Relaxed crystal structures

Ta4Cr3 (P6/mmm), relaxed in r2SCAN:
{"group": "P6/mmm", "cell": {"a": 4.893, "c": 5.215}, "sites": [["Ta", "2c", "1/3", "2/3", 0], ["Ta", "2e", 0, 0, 0.2477], ["Cr", "3g", 0.5, 0, 0.5]]}

Ta6OsPt (Pm-3), relaxed in r2SCAN:
{"group": "Pm-3", "cell": {"a": 5.15}, "sites": [["Ta", "6f", 0.248, 0, 0.5], ["Os", "1a", 0, 0, 0], ["Pt", "1b", 0.5, 0.5, 0.5]]}
